Relaxed crystal structures

Cs2NaBiBr6 (Fm-3m), relaxed in HSEsol:
{"group": "Fm-3m", "cell": {"a": 11.373}, "sites": [["Cs", "8c", 0.25, 0.25, 0.25], ["Na", "4a", 0, 0, 0], ["Bi", "4b", 0.5, 0.5, 0.5], ["Br", "24e", 0.2522, 0, 0]]}

Fr2NaBiBr6 (Fm-3m), relaxed in HSEsol:
{"group": "Fm-3m", "cell": {"a": 11.408}, "sites": [["Fr", "8c", 0.25, 0.25, 0.25], ["Na", "4a", 0, 0, 0], ["Bi", "4b", 0.5, 0.5, 0.5], ["Br", "24e", 0.2527, 0, 0]]}

Cs5Bi3Br10F4 (Fm-3m), relaxed in HSEsol:
{"group": "Fm-3m", "cell": {"a": 21.255}, "sites": [["Cs", "4a", 0, 0, 0], ["Cs", "8c", 0.25, 0.25, 0.25], ["Cs", "24d", 0, 0.25, 0.25], ["Cs", "24e", 0.2176, 0, 0], ["Bi", "32f", 0.114, 0.114, 0.114], ["Bi", "4b", 0.5, 0.5, 0.5], ["F", "48h", 0, 0.1094, 0.1094], ["Br", "96k", 0.1161, 0.1161, 0.2429], ["Br", "24e", 0.3672, 0, 0]]}

La7Bi2Br6 (Fm-3m), relaxed in HSEsol:
{"group": "Fm-3m", "cell": {"a": 12.38}, "sites": [["La", "4a", 0, 0, 0], ["La", "24d", 0, 0.25, 0.25], ["Bi", "8c", 0.25, 0.25, 0.25], ["Br", "24e", 0.2595, 0, 0]]}

Ca21Bi8Br18 (Fm-3m), relaxed in HSEsol:
{"group": "Fm-3m", "cell": {"a": 18.615}, "sites": [["Ca", "4b", 0.5, 0.5, 0.5], ["Ca", "32f", 0.1668, 0.1668, 0.1668], ["Ca", "48i", 0.5, 0.1694, 0.1694], ["Bi", "32f", 0.3358, 0.3358, 0.3358], ["Br", "48h", 0, 0.1712, 0.1712], ["Br", "24e", 0.3448, 0, 0]]}

Ca21Bi8Br18 (Fm-3m), relaxed in r2SCAN:
{"group": "Fm-3m", "cell": {"a": 18.766}, "sites": [["Ca", "4b", 0.5, 0.5, 0.5], ["Ca", "32f", 0.1668, 0.1668, 0.1668], ["Ca", "48i", 0.5, 0.1694, 0.1694], ["Bi", "32f", 0.3359, 0.3359, 0.3359], ["Br", "48h", 0, 0.1707, 0.1707], ["Br", "24e", 0.3445, 0, 0]]}

Ba21Bi8Br18 (Fm-3m), relaxed in r2SCAN:
{"group": "Fm-3m", "cell": {"a": 20.887}, "sites": [["Ba", "4b", 0.5, 0.5, 0.5], ["Ba", "32f", 0.1661, 0.1661, 0.1661], ["Ba", "48i", 0.5, 0.1682, 0.1682], ["Bi", "32f", 0.3356, 0.3356, 0.3356], ["Br", "48h", 0, 0.1747, 0.1747], ["Br", "24e", 0.3455, 0, 0]]}

Fr2AgBiBr6 (Fm-3m), relaxed in HSEsol:
{"group": "Fm-3m", "cell": {"a": 11.231}, "sites": [["Fr", "8c", 0.25, 0.25, 0.25], ["Ag", "4a", 0, 0, 0], ["Bi", "4b", 0.5, 0.5, 0.5], ["Br", "24e", 0.2482, 0, 0]]}

Sr21Bi8Br18 (Fm-3m), relaxed in HSEsol:
{"group": "Fm-3m", "cell": {"a": 19.579}, "sites": [["Sr", "4b", 0.5, 0.5, 0.5], ["Sr", "32f", 0.1664, 0.1664, 0.1664], ["Sr", "48i", 0.5, 0.1686, 0.1686], ["Bi", "32f", 0.3357, 0.3357, 0.3357], ["Br", "48h", 0, 0.173, 0.173], ["Br", "24e", 0.3452, 0, 0]]}
